Relaxed structures from a DFT study of the (30-31) twin boundary in WC-type TaN

They can include metastable forms and reference structures, such as a clean host or a free molecule. Learned potentials proposed many of the starting structures, and made any amorphous part.

One form of the boundary (30 N and 30 Ta atoms), relaxed in r2SCAN:
60
Lattice="2.9365 0 0 -1.4683 9.0202 0 0 0 25.7882" pbc="T T T"
Ta 1.468 5.998 0.184
N 0 1.612 0.573
Ta 1.468 3.224 0.967
N 1.468 7.889 1.387
Ta 1.468 0.499 1.844
N 1.468 5.083 2.212
Ta 0 6.734 2.596
N 1.468 2.371 2.978
Ta 0 3.915 3.445
N 0 8.581 3.751
N 0 5.88 4.615
Ta 1.468 1.376 4.897
Ta 1.468 7.573 4.946
N 0 3.089 5.478
Ta 1.468 4.776 5.858
N 1.468 6.761 6.99
Ta 0 8.459 7.289
Ta 0 2.403 7.58
N 1.468 4.109 7.875
Ta 0 5.722 8.241
N 0 0.278 8.466
N 0 2.533 9.67
Ta 1.468 0.986 9.847
N 0 5.285 10.315
Ta 1.468 3.734 10.646
N 0 8.179 11.098
Ta 1.468 6.534 11.341
N 1.468 1.876 11.897
Ta 0 0.233 12.286
N 1.468 4.657 12.64
Ta 0 3.022 13.078
N 1.468 7.408 13.467
Ta 0 5.796 13.861
N 0 1.132 14.281
Ta 0 8.521 14.739
N 0 3.937 15.106
Ta 1.468 2.286 15.49
N 0 6.649 15.872
Ta 1.468 5.106 16.339
N 1.468 0.439 16.645
N 1.468 3.14 17.509
Ta 0 1.447 17.84
Ta 0 7.644 17.792
N 1.468 5.931 18.372
Ta 0 4.245 18.752
N 0 2.26 19.885
Ta 1.468 0.561 20.183
Ta 1.468 6.617 20.474
N 0 4.911 20.769
Ta 1.468 3.298 21.135
N 1.468 8.742 21.36
N 1.468 6.487 22.564
Ta 0 8.035 22.741
N 1.468 3.735 23.209
Ta 0 5.287 23.54
N 1.468 0.841 23.992
Ta 0 2.486 24.235
N 0 7.145 24.791
Ta 1.468 8.787 25.18
N 0 4.363 25.534

One form of the boundary (30 N and 30 Ta atoms), relaxed in r2SCAN:
60
Lattice="2.9365 0 0 -1.4683 9.0202 0 0 0 25.7309" pbc="T T T"
Ta 0.734 4.718 0.123
N 2.202 0.324 0.506
Ta 0.734 1.945 0.919
N 0.734 6.568 1.322
Ta -0.734 8.192 1.725
N 0.734 3.813 2.132
Ta -0.734 5.44 2.57
N 0.734 1.051 2.961
Ta 2.202 2.669 3.373
N -0.734 7.354 3.666
Ta 0.734 8.887 4.143
N 2.202 4.472 4.496
N 2.202 1.85 5.544
Ta -0.734 6.432 5.522
Ta 0.734 3.578 5.771
Ta 0.734 0.442 6.567
N -0.734 4.57 6.98
N -0.734 7.382 7.593
Ta 0.734 5.658 8.073
N 0.734 1.101 8.591
Ta 0.734 8.492 8.893
N 0.734 3.902 9.428
Ta 2.202 2.283 9.697
N 0.734 6.642 10.104
Ta -0.734 5.022 10.553
N 2.202 0.411 10.927
Ta -0.734 7.793 11.336
N 2.202 3.151 11.749
Ta 0.734 1.542 12.143
N -0.734 5.937 12.571
Ta 0.734 4.303 12.989
N -0.734 8.697 13.372
Ta 0.734 7.075 13.784
N 0.734 2.452 14.187
Ta 2.202 0.828 14.59
N 0.734 5.207 14.998
Ta 2.202 3.581 15.435
N 0.734 7.969 15.827
Ta -0.734 6.352 16.238
N 2.202 1.666 16.532
Ta 0.734 0.133 17.009
N -0.734 4.548 17.361
Ta 2.202 2.589 18.388
N -0.734 7.17 18.409
Ta 0.734 5.442 18.637
Ta 0.734 8.578 19.432
N 2.202 4.45 19.846
N 2.202 1.638 20.458
Ta 0.734 3.362 20.938
N 0.734 7.919 21.457
Ta 0.734 0.528 21.758
N 0.734 5.118 22.294
Ta -0.734 6.737 22.563
N 0.734 2.378 22.969
Ta 2.202 3.998 23.419
N -0.734 8.609 23.792
Ta 2.202 1.227 24.202
N -0.734 5.869 24.614
Ta 0.734 7.478 25.008
N 2.202 3.083 25.437

One form of the boundary (30 N and 30 Ta atoms), relaxed in r2SCAN:
60
Lattice="2.9365 0 0 -1.4683 9.0202 0 0 0 25.5933" pbc="T T T"
Ta 0 6.961 0.173
N 1.468 2.569 0.612
Ta 0 4.195 1.006
N 0 8.855 1.399
Ta 0 1.466 1.875
N 0 6.067 2.205
Ta 1.468 7.686 2.587
N 0 3.336 3.009
Ta 1.468 4.895 3.45
N 0 0.505 3.786
N 1.468 6.827 4.648
Ta 0 2.356 4.942
Ta 0 8.484 4.912
N 1.468 4.076 5.443
Ta 0 5.689 5.859
N 0 2.236 7.049
Ta 1.468 0.646 7.342
N 0 5.035 7.84
Ta 1.468 3.464 8.06
N 0 7.936 8.632
Ta 1.468 6.283 8.83
N 1.468 1.64 9.357
Ta 1.468 9.014 9.769
N 1.468 4.397 10.101
Ta 0 2.78 10.535
N 1.468 7.151 10.962
Ta 0 5.543 11.329
N 0 0.91 11.782
Ta 0 8.291 12.201
N 0 3.686 12.569
Ta 1.468 2.059 12.97
N 0 6.451 13.409
Ta 1.468 4.825 13.802
N 1.468 0.165 14.196
Ta 1.468 7.554 14.672
N 1.468 2.953 15.001
Ta 0 1.335 15.384
N 1.468 5.684 15.806
Ta 0 4.125 16.247
N 1.468 8.516 16.583
N 0 2.194 17.444
Ta 1.468 0.536 17.709
Ta 1.468 6.664 17.739
N 0 4.944 18.24
Ta 1.468 3.332 18.656
N 1.468 6.785 19.846
Ta 0 8.374 20.139
N 1.468 3.985 20.637
Ta 0 5.557 20.857
N 1.468 1.084 21.428
Ta 0 2.737 21.626
N 0 7.381 22.154
Ta 0 0.006 22.566
N 0 4.623 22.897
Ta 1.468 6.24 23.331
N 0 1.87 23.759
Ta 1.468 3.477 24.126
N 1.468 8.11 24.579
Ta 1.468 0.729 24.998
N 1.468 5.334 25.366

The cleaved cell (30 N and 30 Ta atoms, net moment 1.2 μB), relaxed in r2SCAN:
60
Lattice="2.9365 0 0 -1.4683 9.0202 0 0 0 38.7309" pbc="T T F"
N 0.736 1.042 6.983
Ta 0.736 8.565 7.264
N 0.736 3.861 7.747
Ta 2.205 2.305 7.94
N 0.736 6.726 8.41
Ta -0.732 5.057 8.716
N 2.205 0.408 9.225
Ta -0.732 7.8 9.634
N 2.205 3.192 10.003
Ta 0.736 1.566 10.415
N -0.732 5.939 10.815
Ta 0.736 4.329 11.215
N -0.732 8.715 11.659
Ta 0.736 7.084 12.057
N 0.736 2.479 12.448
Ta 2.205 0.845 12.855
N 0.736 5.215 13.257
Ta 2.205 3.6 13.684
N 0.736 7.981 14.101
Ta -0.732 6.361 14.504
N 2.205 1.685 14.795
Ta 0.736 0.149 15.275
N -0.732 4.552 15.625
Ta 2.205 2.604 16.647
N -0.732 7.18 16.679
Ta 0.736 5.454 16.905
Ta 0.736 8.59 17.696
N 2.205 4.465 18.113
N 2.205 1.652 18.724
Ta 0.736 3.372 19.202
N 0.736 7.929 19.72
Ta 0.736 0.54 20.023
N 0.736 5.127 20.56
Ta -0.732 6.747 20.823
N 0.736 2.39 21.236
Ta 2.205 4.009 21.684
N -0.732 8.619 22.054
Ta 2.205 1.24 22.467
N -0.732 5.874 22.882
Ta 0.736 7.484 23.267
N 2.205 3.099 23.708
Ta 0.736 4.727 24.125
N 2.205 0.339 24.494
Ta 0.736 1.962 24.923
N 0.736 6.571 25.321
Ta -0.732 8.213 25.698
N 0.736 3.827 26.156
Ta -0.732 5.435 26.569
N 0.736 1.059 26.952
Ta 2.205 2.659 27.406
N -0.732 7.416 27.603
Ta 0.736 8.911 28.153
N 2.205 4.399 28.589
Ta -0.732 6.359 29.305
N 2.205 1.77 29.516
Ta 0.736 3.442 29.883
Ta 0.736 0.234 30.589
N 2.205 4.494 31.199
N -0.732 7.304 31.29
Ta 0.736 5.86 31.748
